Relaxed structures from a DFT study of anatase TiO2 with 1 Zn for Ti and 2 Ta for Ti in 8 formula units; lowest arrangement found, stress-free

They can include metastable forms, forms that only their symmetry keeps from distorting, and reference structures, such as a clean host or a free molecule. Many lattices were held, and may come from another functional. Learned potentials proposed many of the starting structures, and made any amorphous part.

A crystal, started in the anatase structure (Ta2Ti5ZnO16), loosely relaxed in PBEsol with the lattice free:
{"group": "P2", "cell": {"a": 5.383, "b": 5.384, "c": 9.817, "beta": 90.05}, "sites": [["O", "2e", 0.005, 0.247, 0.2767], ["O", "2e", 0.006, 0.7517, 0.2026], ["O", "2e", 0.2509, 0.0022, 0.0397], ["O", "2e", 0.2515, 0.5043, 0.9587], ["O", "2e", 0.2571, 0.5062, 0.5503], ["O", "2e", 0.2581, 0.991, 0.4459], ["O", "2e", 0.4961, 0.7541, 0.7127], ["O", "2e", 0.4997, 0.2487, 0.7973], ["Ta", "2e", 0.2433, 0.4966, 0.7497], ["Ti", "1a", 0, 0.7626, 0], ["Ti", "1c", 0.5, 0.2446, 0], ["Ti", "1d", 0.5, 0.7544, 0.5], ["Ti", "2e", 0.2531, 0.0001, 0.2536], ["Zn", "1b", 0, 0.2424, 0.5]]}

A crystal, started in the anatase structure (Ta2Ti5ZnO16), loosely relaxed in PBEsol with the lattice free:
{"group": "P2", "cell": {"a": 5.37, "b": 5.369, "c": 9.87, "beta": 90.15}, "sites": [["O", "2e", 0.0002, 0.9997, 0.7904], ["O", "2e", 0.0008, 0.5007, 0.2989], ["O", "2e", 0.2455, 0.7514, 0.9462], ["O", "2e", 0.2464, 0.2465, 0.0538], ["O", "2e", 0.2467, 0.7478, 0.5412], ["O", "2e", 0.247, 0.2496, 0.4585], ["O", "2e", 0.4981, 0.0011, 0.703], ["O", "2e", 0.4997, 0.5019, 0.7728], ["Ta", "1a", 0, 0.9996, 0], ["Ta", "1d", 0.5, 0.9976, 0.5], ["Ti", "1b", 0, 0.4969, 0.5], ["Ti", "2e", 0.2452, 0.7462, 0.7514], ["Ti", "2e", 0.2595, 0.2662, 0.2483], ["Zn", "1c", 0.5, 0.5, 0]]}

A crystal, started in the anatase structure (Ta2Ti5ZnO16), relaxed in PBEsol with the lattice free:
{"group": "Cm", "cell": {"a": 7.608, "b": 7.579, "c": 9.865, "beta": 90.14}, "sites": [["O", "2a", 0.0002, 0.5, 0.7105], ["O", "2a", 0.002, 0, 0.7108], ["O", "2a", 0.0037, 0, 0.303], ["O", "2a", 0.2456, 0.5, 0.4741], ["O", "2a", 0.2492, 0, 0.4615], ["O", "2a", 0.2529, 0.5, 0.021], ["O", "2a", 0.2531, 0, 0.039], ["O", "2a", 0.4928, 0, 0.3064], ["O", "4b", 0.0016, 0.2511, 0.9525], ["O", "4b", 0.2481, 0.2471, 0.194], ["O", "4b", 0.251, 0.2487, 0.7915], ["O", "4b", 0.498, 0.2478, 0.5498], ["Ta", "2a", 0.2511, 0, 0.2447], ["Ta", "2a", 0.4937, 0.5, 0.5061], ["Ti", "2a", 0.002, 0.5, 0.5046], ["Ti", "4b", 0.0013, 0.2543, 0.7582], ["Ti", "4b", 0.2519, 0.257, 0.9956], ["Zn", "2a", 0.2448, 0.5, 0.245]]}

A crystal, started in the anatase structure (Ta2Ti5ZnO16), relaxed in r2SCAN+rVV10 with the lattice free:
{"group": "Cm", "cell": {"a": 7.617, "b": 7.593, "c": 9.811, "beta": 90.15}, "sites": [["O", "2a", 0.0002, 0.5, 0.7109], ["O", "2a", 0.0019, 0, 0.7113], ["O", "2a", 0.0036, 0, 0.302], ["O", "2a", 0.2457, 0.5, 0.4743], ["O", "2a", 0.249, 0, 0.4623], ["O", "2a", 0.2529, 0, 0.0382], ["O", "2a", 0.2534, 0.5, 0.0211], ["O", "2a", 0.4926, 0, 0.3053], ["O", "4b", 0.0017, 0.2514, 0.9534], ["O", "4b", 0.2481, 0.247, 0.1953], ["O", "4b", 0.2511, 0.2489, 0.791], ["O", "4b", 0.4981, 0.248, 0.5487], ["Ta", "2a", 0.251, 0, 0.2445], ["Ta", "2a", 0.4932, 0.5, 0.5056], ["Ti", "2a", 0.0018, 0.5, 0.5041], ["Ti", "4b", 0.0016, 0.2543, 0.758], ["Ti", "4b", 0.252, 0.2574, 0.9962], ["Zn", "2a", 0.2447, 0.5, 0.2451]]}

A crystal, started in the anatase structure (Ta2Ti5ZnO16), relaxed in LDA with the lattice free:
{"group": "Cm", "cell": {"a": 7.548, "b": 7.52, "c": 9.784, "beta": 90.16}, "sites": [["O", "2a", 0.0004, 0.5, 0.7108], ["O", "2a", 0.0021, 0, 0.7115], ["O", "2a", 0.0026, 0, 0.3023], ["O", "2a", 0.245, 0.5, 0.4737], ["O", "2a", 0.2494, 0, 0.4611], ["O", "2a", 0.2534, 0.5, 0.0209], ["O", "2a", 0.2536, 0, 0.0384], ["O", "2a", 0.4938, 0, 0.306], ["O", "4b", 0.0018, 0.2511, 0.953], ["O", "4b", 0.2479, 0.2481, 0.1943], ["O", "4b", 0.2512, 0.2487, 0.7913], ["O", "4b", 0.4978, 0.2476, 0.5502], ["Ta", "2a", 0.2512, 0, 0.2445], ["Ta", "2a", 0.4934, 0.5, 0.5059], ["Ti", "2a", 0.0016, 0.5, 0.5049], ["Ti", "4b", 0.0014, 0.2541, 0.7583], ["Ti", "4b", 0.2521, 0.2569, 0.9955], ["Zn", "2a", 0.2446, 0.5, 0.2447]]}
